Relaxed structures from a DFT study of a free-standing 2.11 nm diameter [111] nanowire of Mo (Im-3m); 61 atoms per repeat

They can include metastable forms, forms that only their symmetry keeps from distorting, and reference structures, such as a clean host or a free molecule. Many lattices were held, and may come from another functional.

A wire (61 Mo atoms), relaxed in PBEsol:
61
Lattice="2.7315 0 0 0 31.6 0 0 -15.8 27.3664" pbc="T F F"
Mo 0 7.9 4.935
Mo 1.788 5.404 4.978
Mo 0.943 10.396 4.978
Mo 0.89 2.93 5.075
Mo 1.841 12.87 5.075
Mo 0.006 4.091 7.086
Mo 0.92 6.638 7.074
Mo 1.812 9.162 7.074
Mo 2.726 11.709 7.086
Mo 1.788 1.609 7.169
Mo 0.943 14.191 7.169
Mo 0 0.324 9.309
Mo 0.92 2.808 9.286
Mo 1.828 5.367 9.297
Mo 0 7.9 9.301
Mo 0.903 10.433 9.297
Mo 1.812 12.992 9.286
Mo 0 15.476 9.309
Mo 0.943 -0.887 11.492
Mo 1.812 1.545 11.472
Mo 0 4.105 11.492
Mo 0.903 6.631 11.485
Mo 1.829 9.169 11.485
Mo 0 11.695 11.492
Mo 0.92 14.255 11.472
Mo 1.788 16.687 11.492
Mo 1.841 -2.04 13.683
Mo 2.726 0.282 13.683
Mo 0.903 2.835 13.683
Mo 1.829 5.362 13.683
Mo 0 7.9 13.683
Mo 0.903 10.438 13.683
Mo 1.828 12.965 13.683
Mo 0.006 15.518 13.683
Mo 0.89 17.84 13.683
Mo 0.943 -0.887 15.874
Mo 1.812 1.545 15.894
Mo 0 4.105 15.874
Mo 0.903 6.631 15.881
Mo 1.829 9.169 15.881
Mo 0 11.695 15.874
Mo 0.92 14.255 15.894
Mo 1.788 16.687 15.874
Mo 0 0.324 18.057
Mo 0.92 2.808 18.081
Mo 1.828 5.367 18.07
Mo 0 7.9 18.065
Mo 0.903 10.433 18.07
Mo 1.812 12.992 18.081
Mo 0 15.476 18.057
Mo 1.788 1.609 20.198
Mo 0.943 14.191 20.198
Mo 0.006 4.091 20.281
Mo 0.92 6.638 20.292
Mo 1.812 9.162 20.292
Mo 2.726 11.709 20.281
Mo 0.89 2.93 22.291
Mo 1.841 12.87 22.291
Mo 1.788 5.404 22.388
Mo 0 7.9 22.432
Mo 0.943 10.396 22.388

A wire (61 Mo atoms), relaxed in r2SCAN:
61
Lattice="2.7315 0 0 0 31.6 0 0 -15.8 27.3664" pbc="T F F"
Mo 0 7.9 4.843
Mo 1.794 5.376 4.881
Mo 0.938 10.425 4.881
Mo 0.904 2.876 4.981
Mo 1.828 12.924 4.981
Mo 0.014 4.05 7.014
Mo 0.921 6.622 7.003
Mo 1.811 9.179 7.003
Mo 2.717 11.75 7.014
Mo 1.794 1.539 7.096
Mo 0.938 14.261 7.096
Mo 0.92 2.754 9.236
Mo 1.811 13.046 9.236
Mo 0 0.244 9.263
Mo 1.83 5.341 9.25
Mo 0 7.9 9.253
Mo 0.902 10.459 9.25
Mo 0 15.556 9.263
Mo 0.938 -0.985 11.468
Mo 1.811 1.475 11.45
Mo 0 4.064 11.468
Mo 0.905 6.618 11.463
Mo 1.827 9.182 11.463
Mo 0 11.737 11.468
Mo 0.92 14.325 11.45
Mo 1.793 16.786 11.468
Mo 1.828 -2.148 13.683
Mo 2.718 0.199 13.683
Mo 0.902 2.781 13.683
Mo 1.827 5.336 13.683
Mo 0 7.9 13.683
Mo 0.905 10.464 13.683
Mo 1.83 13.019 13.683
Mo 0.014 15.6 13.683
Mo 0.904 17.948 13.683
Mo 0.938 -0.986 15.898
Mo 1.811 1.475 15.916
Mo 0 4.063 15.898
Mo 0.905 6.618 15.903
Mo 1.827 9.182 15.903
Mo 0 11.736 15.898
Mo 0.92 14.325 15.916
Mo 1.793 16.786 15.898
Mo 0 0.244 18.104
Mo 0.92 2.754 18.131
Mo 1.83 5.341 18.116
Mo 0 7.9 18.113
Mo 0.902 10.459 18.116
Mo 1.811 13.046 18.131
Mo 0 15.556 18.103
Mo 1.794 1.539 20.271
Mo 0.938 14.261 20.271
Mo 0.014 4.05 20.352
Mo 0.92 6.621 20.364
Mo 1.811 9.178 20.364
Mo 2.717 11.75 20.352
Mo 0.904 2.876 22.385
Mo 1.827 12.924 22.385
Mo 1.793 5.375 22.486
Mo 0 7.9 22.524
Mo 0.938 10.424 22.486
